Relaxed surfaces of TiMnFeGa (F-43m)

Miller indices refer to the conventional cell with roughly a = 5.9 Å. A slab's termination, or an adsorbate's site, needn't be the most stable one. Unless it was free, the lattice is the bulk crystal's, which may come from another functional.

A (100) slab (4 Fe, 4 Ga, 4 Mn and 4 Ti atoms, net moment 18.1 μB), relaxed in r2SCAN+rVV10 with the first 8 atoms held:
16
Lattice="4.2433 0 0 0 4.2433 0 0 0 25.2015" pbc="T T F"
Mn 2.122 0 10.35
Fe 0 2.122 10.35
Ga 0 0 11.851
Ti 2.122 2.122 11.851
Fe 2.122 0 13.351
Mn 0 2.122 13.351
Ti 0 0 14.851
Ga 2.122 2.122 14.851
Mn 0 2.122 7.192
Fe 2.122 0 7.401
Ti 0 0 8.838
Ga 2.122 2.122 8.852
Mn 2.122 0 16.381
Fe 0 2.122 16.41
Ga 0 0 17.786
Ti 2.122 2.122 17.852

A (110) slab (5 Fe, 5 Ga, 5 Mn and 5 Ti atoms, net moment 21.6 μB), relaxed in r2SCAN+rVV10:
20
Lattice="4.2433 0 0 0 6.0009 0 0 0 23.1865" pbc="T T F"
Mn 2.122 1.441 7.275
Ti 0 3.055 7.352
Ga 0 5.979 7.366
Fe 2.122 4.528 7.47
Ti 2.122 0.014 9.476
Fe 0 1.532 9.455
Ga 2.122 2.975 9.465
Mn 0 4.471 9.467
Ga 0 0.007 11.593
Mn 2.122 1.507 11.593
Ti 0 2.998 11.593
Fe 2.122 4.507 11.593
Ti 2.122 0.014 13.711
Fe 0 1.532 13.732
Ga 2.122 2.975 13.721
Mn 0 4.471 13.72
Fe 2.122 4.528 15.716
Ti 0 3.055 15.835
Ga 0 5.979 15.82
Mn 2.122 1.441 15.912

A (111) slab (3 Fe, 3 Ga, 3 Mn and 3 Ti atoms, net moment 12.4 μB), relaxed in r2SCAN+rVV10 with the first 4 atoms held:
12
Lattice="4.2433 0 0 -2.1216 3.6748 0 0 0 24.2277" pbc="T T F"
Mn 0 0 10.815
Ga 0 2.45 11.681
Fe 2.122 1.225 12.547
Ti 0 0 13.413
Mn 2.122 1.225 7.432
Ga 0 0 8.24
Fe 0 2.45 9.01
Ti 2.122 1.225 9.96
Mn 0 2.45 14.327
Ga 2.122 1.225 15.231
Fe 0 0 15.863
Ti 0 2.45 16.801

A (311) slab (12 Fe, 12 Ga, 12 Mn and 12 Ti atoms, net moment 51.9 μB), relaxed in r2SCAN+rVV10 with the first 18 atoms held:
48
Lattice="4.2433 0 0 0 14.0733 0 0 0 25.556" pbc="T T F"
Ga 2.122 0.64 10.969
Ga 0 7.676 10.969
Mn 0 5.118 11.421
Mn 2.122 12.154 11.421
Ti 0 2.559 11.873
Ti 2.122 9.595 11.873
Fe 0 0 12.326
Fe 2.122 7.037 12.326
Ga 2.122 4.478 12.778
Ga 0 11.515 12.778
Mn 2.122 1.919 13.23
Mn 0 8.956 13.23
Ti 0 6.397 13.683
Ti 2.122 13.434 13.683
Fe 0 3.838 14.135
Fe 2.122 10.875 14.135
Ga 0 1.279 14.587
Ga 2.122 8.316 14.587
Mn 2.122 6.827 7.344
Ga 0 0.145 7.491
Mn 0 11.72 7.766
Ti 0 8.842 8.218
Ti 2.122 2.036 8.347
Fe 2.122 13.49 8.652
Fe 0 6.454 8.766
Ga 2.122 10.888 9.104
Ga 0 3.885 9.174
Mn 0 1.366 9.619
Mn 2.122 8.281 9.57
Ti 2.122 5.623 9.881
Ti 0 12.817 10.076
Fe 0 10.215 10.449
Fe 2.122 3.141 10.498
Mn 2.122 5.776 15.119
Mn 0 12.786 15.093
Ti 2.122 3.159 15.442
Ti 0 10.196 15.441
Fe 2.122 0.581 15.933
Fe 0 7.667 16.011
Ga 0 5.143 16.455
Ga 2.122 12.156 16.47
Mn 0 2.615 16.975
Mn 2.122 9.569 16.961
Ti 2.122 6.955 17.317
Ti 0 14.019 17.283
Fe 2.122 4.261 17.503
Fe 0 11.275 17.522
Ga 2.122 1.826 18.054

A (210) slab (16 Fe, 16 Ga, 16 Mn and 16 Ti atoms, net moment 71.7 μB), relaxed in r2SCAN+rVV10:
64
Lattice="6.0009 0 0 0 13.4184 0 0 0 25.4347" pbc="T T F"
Mn 4.514 2.313 7.268
Fe 1.503 2.066 7.562
Ti 3.002 0.105 8.012
Ga 5.957 0.104 8
Ga 2.969 6.691 8.113
Ti 0.021 6.892 8.099
Mn 1.465 4.649 8.487
Mn 4.563 11.422 8.538
Fe 4.55 4.817 8.704
Fe 1.468 11.484 8.743
Ti 2.933 9.354 9.218
Ti 5.983 2.683 9.414
Ga 3.044 2.751 9.431
Ga 0.004 9.429 9.372
Mn 1.534 0.671 10.012
Fe 4.459 0.669 10.046
Fe 1.475 7.423 10.032
Mn 4.506 7.394 10.027
Ga 0.044 5.38 10.706
Ti 2.993 5.381 10.72
Ga 3.033 12.069 10.657
Ti 5.979 12.081 10.668
Fe 4.443 10.027 11.32
Mn 1.553 10.067 11.331
Fe 1.502 3.361 11.414
Mn 4.517 3.395 11.429
Ga 5.998 1.327 12.024
Ti 3.017 1.351 12.031
Ga 2.993 8.041 12.087
Ti 5.995 8.073 12.056
Mn 1.488 6.047 12.738
Fe 4.5 6.048 12.732
Fe 1.499 12.738 12.703
Mn 4.489 12.738 12.697
Ga 5.993 10.745 13.348
Ti 0.016 4.016 13.403
Ga 2.997 4.041 13.411
Ti 2.994 10.713 13.378
Mn 1.517 1.973 14.006
Fe 4.502 2.007 14.021
Mn 4.553 8.719 14.104
Fe 1.442 8.759 14.115
Ga 3.045 13.405 14.729
Ti 5.993 13.405 14.715
Ga 0.033 6.716 14.778
Ti 2.978 6.704 14.766
Fe 1.458 4.699 15.388
Mn 4.535 4.697 15.423
Mn 1.505 11.392 15.407
Fe 4.475 11.362 15.403
Ga 0.044 2.616 16.004
Ti 2.983 2.684 16.02
Ga 3.004 9.357 16.063
Ti 5.934 9.432 16.217
Fe 1.549 0.551 16.731
Fe 4.468 7.302 16.692
Mn 4.465 0.719 16.948
Mn 1.563 7.364 16.896
Ti 3.022 11.893 17.336
Ga 5.969 12.094 17.321
Ti 0.002 5.262 17.422
Ga 2.957 5.263 17.434
Fe 4.503 3.301 17.872
Mn 1.514 3.055 18.167
